Relaxed structures: I41/a HfGeO4(112) on I41/amd YPO4(100)

1 cell of HfGeO4(112) on 1 of YPO4(100), with [11-1] along [001]; the film is strained by +0.1% and −3.6% in the plane and +1.9% along its normal. The learned potential PET-MAD placed the film on the substrate, for up to three pairs of terminations. DFT then relaxed up to 6 Å on each side of the interface, with the rest of the substrate held and the rest of the film rigid, and the same atoms of each slab alone.

The interface (14 Ge, 14 Hf, 104 O, 12 P and 12 Y atoms), relaxed in r2SCAN+rVV10:
156
Lattice="6.0219 0 0 0 6.8611 0 0 0 53.76" pbc="T T F"
O 5.505 0 6.752
O 5.03 3.429 6.752
P 4.497 0 7.874
O 3.492 1.186 7.863
O 1.023 2.244 7.863
P 0.017 3.431 7.873
O 1.021 4.618 7.859
O 3.493 5.674 7.861
Y 1.41 0 7.994
Y 3.103 3.431 7.996
O 5.149 3.432 9.162
O 5.389 6.86 9.162
O 2.481 3.433 10.179
O 2.033 6.859 10.18
P 3.001 0 11.38
Y 6.004 0.001 11.376
O 3.956 1.206 11.381
O 0.559 2.226 11.382
P 1.514 3.431 11.381
Y 4.534 3.432 11.376
O 0.558 4.636 11.384
O 3.958 5.656 11.383
O 2.054 0 12.59
O 2.462 3.431 12.59
O 5.473 0 13.614
O 5.065 3.431 13.614
Y 1.505 0 14.817
P 4.516 0 14.817
O 3.56 1.204 14.817
O 0.956 2.227 14.817
P 0 3.431 14.817
Y 3.011 3.431 14.817
O 0.956 4.634 14.817
O 3.56 5.658 14.817
O 5.473 0 16.021
O 5.065 3.431 16.021
O 2.054 0 17.044
O 2.462 3.431 17.044
Y 0 0 18.248
P 3.011 0 18.248
O 3.967 1.204 18.248
O 0.549 2.227 18.248
P 1.505 3.431 18.248
Y 4.516 3.431 18.248
O 0.549 4.634 18.248
O 3.967 5.658 18.248
O 2.054 0 19.451
O 2.462 3.431 19.451
O 5.473 0 20.475
O 5.065 3.431 20.475
Y 1.503 0.001 21.685
O 3.564 1.205 21.691
O 0.947 2.234 21.725
Y 3.01 3.431 21.668
P 6.005 3.44 21.695
O 0.96 4.634 21.692
O 3.55 5.659 21.678
P 4.525 6.857 21.694
O 5.018 3.464 22.873
O 5.481 6.835 22.898
O 2.141 0.04 23.914
O 2.49 3.5 23.967
O 0.457 4.716 24.889
O 4.118 1.318 25.01
O 0.457 2.315 24.962
P 1.38 3.515 25.02
P 3.111 0.168 25.094
Y 4.456 3.549 25.143
Y 0.104 0.076 25.218
O 3.99 5.784 25.307
O 2.167 0.438 26.262
O 2.176 3.551 26.363
O 0.309 6.036 27.253
O 4.606 3.544 27.422
O 0.545 1.922 27.804
O 4.09 0.494 28.044
Ge 1.78 3.586 28.199
Hf 1.863 0.262 28.353
Ge 4.879 2.062 28.394
O 2.734 5.154 28.379
Hf 4.895 5.436 28.48
O 2.656 2.267 28.991
O 0.457 4.167 29.224
O 0.179 6.86 29.59
O 4.869 2.376 30.149
O 2.649 0.088 30.473
O 4.624 5.124 30.557
O 2.285 3.925 31.106
Ge 0.156 0.301 31.302
Hf 3.163 2.022 31.31
Hf 0.151 3.748 31.284
Ge 3.09 5.472 31.345
O 1.039 1.819 31.475
O 4.667 0.656 32.118
O 0.712 5.672 32.071
O 4.457 3.407 32.461
O 3.076 5.776 33.084
O 2.865 1.701 33.43
O 0.824 3.524 33.453
O 0.481 0.529 34.021
Hf 4.377 0.321 34.212
Ge 4.376 3.724 34.192
Hf 1.345 5.45 34.244
Ge 1.344 2.047 34.261
O 5.242 5.24 34.433
O 4.899 2.248 34.999
O 2.855 4.067 35.024
O 2.646 6.853 35.37
O 1.266 2.345 36.003
O 1.055 5.131 36.349
O 5.036 0.093 36.372
O 4.692 3.96 36.94
Ge 2.566 0.294 37.111
Hf 2.567 3.752 37.131
Hf 5.556 2.019 37.163
Ge 5.556 5.478 37.181
O 3.432 1.809 37.352
O 1.045 0.636 37.943
O 3.089 5.679 37.918
O 0.835 3.422 38.289
O 5.478 5.776 38.923
O 5.267 1.701 39.269
O 3.225 3.524 39.291
O 2.882 0.529 39.859
Ge 0.755 3.724 40.031
Hf 0.756 0.321 40.05
Ge 3.746 2.047 40.1
Hf 3.746 5.45 40.082
O 1.622 5.24 40.271
O 1.278 2.248 40.837
O 5.257 4.067 40.862
O 5.047 6.853 41.209
O 3.671 2.353 41.839
O 1.426 0.102 42.217
O 3.458 5.125 42.186
O 1.04 3.958 42.76
Ge 4.975 0.325 42.943
Hf 1.95 2.028 42.987
Hf 4.925 3.768 42.999
Ge 1.928 5.457 42.988
O 5.824 1.847 43.181
O 3.485 0.653 43.807
O 5.494 5.746 43.827
O 3.182 3.425 44.184
O 1.932 5.675 44.725
O 1.605 1.524 44.995
O 5.522 3.586 45.072
Ge 0.247 2.212 45.837
Hf 3.117 0.336 45.932
Hf 0.223 5.548 45.896
O 5.369 0.657 46.025
Ge 3.1 3.714 45.978
O 4.036 5.228 46.373
O 1.33 3.677 46.612
O 3.59 2.222 46.714
O 1.588 6.511 47.011

The strained slab of I41/a HfGeO4(112) alone (14 Ge, 14 Hf and 56 O atoms), relaxed in r2SCAN+rVV10:
84
Lattice="6.0219 0 0 0 6.8611 0 0 0 33.6" pbc="T T F"
O 0.509 6.116 6.933
O 4.522 3.546 7.234
O 0.767 2.097 7.329
O 4.087 0.542 7.576
O 2.745 5.111 7.915
Hf 1.873 0.223 8.041
Ge 5.018 2.057 7.969
Hf 5.008 5.437 8.004
Ge 1.849 3.558 8.099
O 2.595 2.186 8.872
O 0.495 4.244 8.952
O 0.17 0.094 9.213
O 4.936 2.336 9.765
O 2.624 0.022 10.116
O 4.639 5.124 10.139
O 2.298 3.921 10.767
Hf 3.191 1.999 10.945
Ge 0.166 0.308 10.953
Hf 0.148 3.74 10.959
Ge 3.147 5.444 11
O 1.055 1.808 11.183
O 0.68 5.668 11.724
O 4.662 0.642 11.76
O 4.45 3.42 12.106
O 3.076 5.775 12.737
O 2.865 1.7 13.083
O 0.824 3.523 13.106
O 0.48 0.529 13.674
Ge 4.375 3.724 13.845
Hf 4.376 0.321 13.865
Ge 1.344 2.047 13.914
Hf 1.344 5.449 13.897
O 5.242 5.239 14.086
O 4.899 2.247 14.652
O 2.855 4.066 14.677
O 2.645 6.852 15.023
O 1.266 2.345 15.656
O 5.035 0.093 16.025
O 1.055 5.131 16.002
O 4.692 3.959 16.593
Ge 2.565 0.293 16.765
Hf 5.556 2.018 16.816
Hf 2.566 3.751 16.784
Ge 5.556 5.477 16.834
O 3.431 1.808 17.005
O 1.045 0.636 17.596
O 3.088 5.678 17.571
O 0.835 3.422 17.942
O 5.478 5.775 18.576
O 5.266 1.7 18.922
O 3.225 3.523 18.944
O 2.882 0.529 19.512
Hf 0.756 0.321 19.703
Ge 0.755 3.724 19.684
Hf 3.746 5.449 19.735
Ge 3.745 2.047 19.753
O 1.621 5.239 19.924
O 1.278 2.247 20.49
O 5.256 4.066 20.515
O 5.047 6.852 20.862
O 3.67 2.352 21.492
O 3.457 5.124 21.839
O 1.425 0.101 21.87
O 1.039 3.957 22.413
Ge 4.974 0.325 22.596
Hf 1.949 2.027 22.64
Ge 1.928 5.457 22.641
Hf 4.925 3.768 22.652
O 5.824 1.846 22.834
O 3.485 0.652 23.46
O 5.493 5.745 23.48
O 3.182 3.424 23.837
O 1.931 5.674 24.378
O 1.605 1.523 24.648
O 5.522 3.586 24.725
Ge 0.247 2.211 25.49
Hf 0.222 5.548 25.549
Hf 3.117 0.335 25.585
Ge 3.099 3.713 25.631
O 5.368 0.656 25.678
O 4.035 5.227 26.026
O 1.329 3.676 26.265
O 3.59 2.221 26.367
O 1.587 6.51 26.664
